Relaxed structures: Fm-3m Co2MnSi(110) on Fm-3m CdF2(110)

1 cell of Co2MnSi(110) on 1 of CdF2(110), with [1-10] along [1-10]; the film is strained by −3.5% and −3.5% in the plane and +3.8% along its normal. The learned potential PET-MAD placed the film on the substrate, for up to three pairs of terminations. DFT then relaxed up to 6 Å on each side of the interface, with the rest of the substrate held and the rest of the film rigid, and the same atoms of each slab alone.

The interface (10 Cd, 12 Co, 20 F, 6 Mn and 6 Si atoms), relaxed in r2SCAN+rVV10:
54
Lattice="3.8031 0 0 0 5.3784 0 0 0 43.2" pbc="T T F"
F 0.003 1.417 6.66
F 3.801 3.964 6.654
Cd 1.903 2.69 6.851
Cd 3.802 5.378 8.501
F 1.902 1.318 8.633
F 1.9 4.059 8.636
F 3.802 1.342 10.482
Cd 1.901 2.689 10.517
F 3.801 4.034 10.481
Cd 0 0 12.383
F 1.902 1.345 12.383
F 1.902 4.034 12.383
F 0 1.345 14.284
Cd 1.902 2.689 14.284
F 0 4.034 14.284
Cd 0 0 16.186
F 1.902 1.345 16.186
F 1.902 4.034 16.186
F 0 1.345 18.087
Cd 1.902 2.689 18.087
F 0 4.034 18.087
F 1.902 1.339 19.944
Cd 0.001 0.017 19.982
F 1.902 4.039 20
F 0 1.428 21.788
Cd 1.902 2.718 21.864
F 0.001 4.112 21.971
F 1.902 1.251 23.554
Cd 0 0.105 23.774
F 1.902 3.882 23.956
Mn 1.902 3.978 25.908
Si 1.902 1.228 26.344
Co 0.001 2.536 26.37
Co 0.001 5.371 26.416
Mn 0.001 1.3 28.337
Co 1.902 2.665 28.263
Si 0.001 3.971 28.263
Co 1.902 5.281 28.284
Si 1.902 1.287 30.276
Co 0 2.628 30.312
Mn 1.902 3.974 30.301
Co 0 5.332 30.307
Mn 0.001 1.289 32.309
Co 1.902 2.633 32.309
Si 0.001 3.978 32.309
Co 1.902 5.323 32.309
Si 1.902 1.289 34.355
Co 0.001 2.633 34.355
Mn 1.902 3.978 34.355
Co 0.001 5.323 34.355
Mn 0.001 1.289 36.401
Co 1.902 2.633 36.401
Si 0.001 3.978 36.401
Co 1.902 5.323 36.401

The strained slab of Fm-3m Co2MnSi(110) alone (12 Co, 6 Mn and 6 Si atoms), relaxed in r2SCAN+rVV10:
24
Lattice="3.8031 0 0 0 5.3784 0 0 0 24" pbc="T T F"
Mn 1.894 4.212 6.841
Co 3.796 0.249 7.037
Co 3.796 2.796 7.037
Si 1.894 1.523 7.06
Co 1.894 0.149 9.002
Mn 3.796 1.523 9.032
Co 1.894 2.896 9.002
Si 3.796 4.212 8.963
Co 3.796 0.187 11.02
Si 1.894 1.523 11.001
Co 3.796 2.859 11.02
Mn 1.894 4.212 11.016
Co 1.894 0.178 13.023
Mn 3.796 1.523 13.023
Co 1.894 2.867 13.023
Si 3.796 4.212 13.023
Co 3.796 0.178 15.069
Si 1.894 1.523 15.069
Co 3.796 2.867 15.069
Mn 1.894 4.212 15.069
Co 1.894 0.178 17.115
Mn 3.796 1.523 17.115
Co 1.894 2.867 17.115
Si 3.796 4.212 17.115
